Relaxed structures: TiSi on InAlP2(110)

The contact is strained to fit the semiconductor's face, in one or more orientations, and the learned potential PET-MAD chose the terminations. DFT then relaxed each cell, with the semiconductor's middle held.

A periodic cell with two interfaces (Al19In19P44Si32Ti41), relaxed in r2SCAN:
155
Lattice="4.0118 5.692 0 -8.0236 5.692 0 -2.5707 4.4431 42.4792" pbc="T T T"
In -2.006 2.846 0
In 2.006 2.846 0
P -4.012 4.398 0
P 0 4.398 0
In -2.006 8.538 0
P -4.012 10.09 0
Al -4.012 5.692 2.006
Al 0 5.692 2.006
P -6.018 6.986 2.006
P -2.006 6.986 2.006
P 2.006 6.986 2.006
Al -4.012 11.384 2.006
In -2.006 2.846 4.012
P -4.012 4.398 4.012
P 0 4.398 4.012
In -6.018 8.538 4.012
In -2.006 8.538 4.012
P -4.012 10.09 4.012
Al -4.012 5.692 6.018
Al 0 5.692 6.018
P -6.018 6.986 6.018
P -2.006 6.986 6.018
P 2.006 6.986 6.018
Al -4.012 11.384 6.018
P -4.003 4.385 7.949
P -4.032 10.034 7.91
P -0.014 4.348 8.039
In -2.051 2.787 8.097
In -6.016 8.477 8.078
In -1.99 8.513 8.111
Al -4.122 11.406 9.811
Al -3.838 5.627 9.948
Al -0.003 5.653 10.029
P -5.995 6.742 10
P -1.938 7.082 10.245
P 1.927 7.05 10.267
P -4.26 9.887 11.475
In -2.709 3.788 11.609
In -6.258 8.366 11.867
P -0.128 4.362 12.104
In -2.303 8.643 12.528
Ti 0.43 6.782 12.894
Al -5.173 11.064 13.245
P -3.536 5.782 13.524
P 0.817 8.747 14.231
P -7.222 6.126 14.312
P -1.395 6.072 14.254
P -5.401 8.816 14.341
Ti 0.647 4.668 14.904
Ti -5.284 4.681 15.027
Ti 2.721 7.399 15.067
Ti -3.394 7.527 15.153
Ti -2.379 4.628 15.963
Ti -0.361 7.458 15.991
Ti -4.34 10.349 16.04
Ti -6.364 7.484 16.142
Si -0.259 3.174 16.823
Si -4.277 6.013 16.943
Si 1.734 5.958 16.861
Si -2.223 8.872 16.876
Si -0.444 5.405 17.499
Si 1.59 8.23 17.483
Si -4.415 8.279 17.571
Si -2.426 11.089 17.569
Ti -2.338 6.789 18.409
Ti -6.378 9.624 18.418
Ti -0.322 9.606 18.408
Ti -4.366 12.473 18.408
Ti -1.361 3.933 19.364
Ti -5.362 6.781 19.405
Ti 0.652 6.779 19.37
Ti -3.342 9.626 19.421
Si -3.434 5.413 20.27
Si -7.471 8.269 20.272
Si -1.425 8.256 20.277
Si -5.456 11.113 20.27
Si -1.246 5.991 20.871
Si 0.762 8.839 20.871
Si -5.277 8.854 20.874
Si -3.269 11.7 20.876
Ti -3.347 7.486 21.756
Ti -7.358 10.327 21.781
Ti -1.34 10.331 21.751
Ti -5.352 13.17 21.781
Ti -2.338 4.63 22.741
Ti -6.36 7.489 22.735
Ti -0.33 7.478 22.745
Ti -4.355 10.331 22.737
Si -4.261 5.999 23.615
Si -2.252 8.847 23.616
Si -6.27 11.695 23.648
Si -8.279 8.846 23.654
Si -4.45 8.263 24.213
Si -2.445 11.116 24.203
Si -0.438 5.413 24.25
Si 1.57 8.268 24.253
Ti -2.354 6.786 25.107
Ti -6.366 9.633 25.131
Ti -0.349 9.633 25.127
Ti -4.365 12.469 25.137
Ti -3.338 9.636 26.038
Ti -5.368 6.766 26.061
Ti 0.662 6.77 26.122
Ti -1.349 3.94 26.157
Si -3.413 5.426 26.974
Si -7.448 8.251 27.025
Si -1.451 8.252 26.956
Si -5.454 11.11 27.013
Si -5.209 8.841 27.485
Si 0.684 8.849 27.609
Si -3.27 11.656 27.571
Si -1.229 6.031 27.671
Ti -5.413 13.175 28.427
Ti -3.323 7.524 28.495
Ti -7.318 10.328 28.453
Ti -1.353 10.312 28.452
Ti -6.147 7.417 29.228
Ti -2.428 4.693 29.359
Ti -4.373 10.216 29.436
Ti -0.396 7.482 29.628
P -4.328 6.019 30.206
P -2.343 8.941 30.29
P -6.435 9.33 30.552
P 1.602 8.415 30.768
In -4.235 12.868 30.952
P -0.638 5.956 32.088
P -4.516 5.608 32.379
Al -2.425 4.4 32.498
Al -2.496 9.949 32.461
Al -6.73 10.344 32.583
P -4.507 11.211 32.75
In -0.565 7.201 34.336
In -4.585 7.286 34.379
P -2.533 8.766 34.5
P 1.438 8.814 34.489
P -6.589 8.874 34.461
In -4.55 13.029 34.545
Al -2.571 4.443 36.461
P -4.577 5.737 36.461
Al -6.583 10.135 36.461
Al -2.571 10.135 36.461
P -8.588 11.429 36.461
P -4.577 11.429 36.461
In -4.577 7.289 38.467
In -0.565 7.289 38.467
P -6.583 8.841 38.467
P -2.571 8.841 38.467
In -4.577 12.981 38.467
P -6.583 14.533 38.467
Al -2.571 4.443 40.473
Al -6.583 10.135 40.473
Al -2.571 10.135 40.473
P -8.588 11.429 40.473
P -4.577 11.429 40.473
P -0.565 11.429 40.473
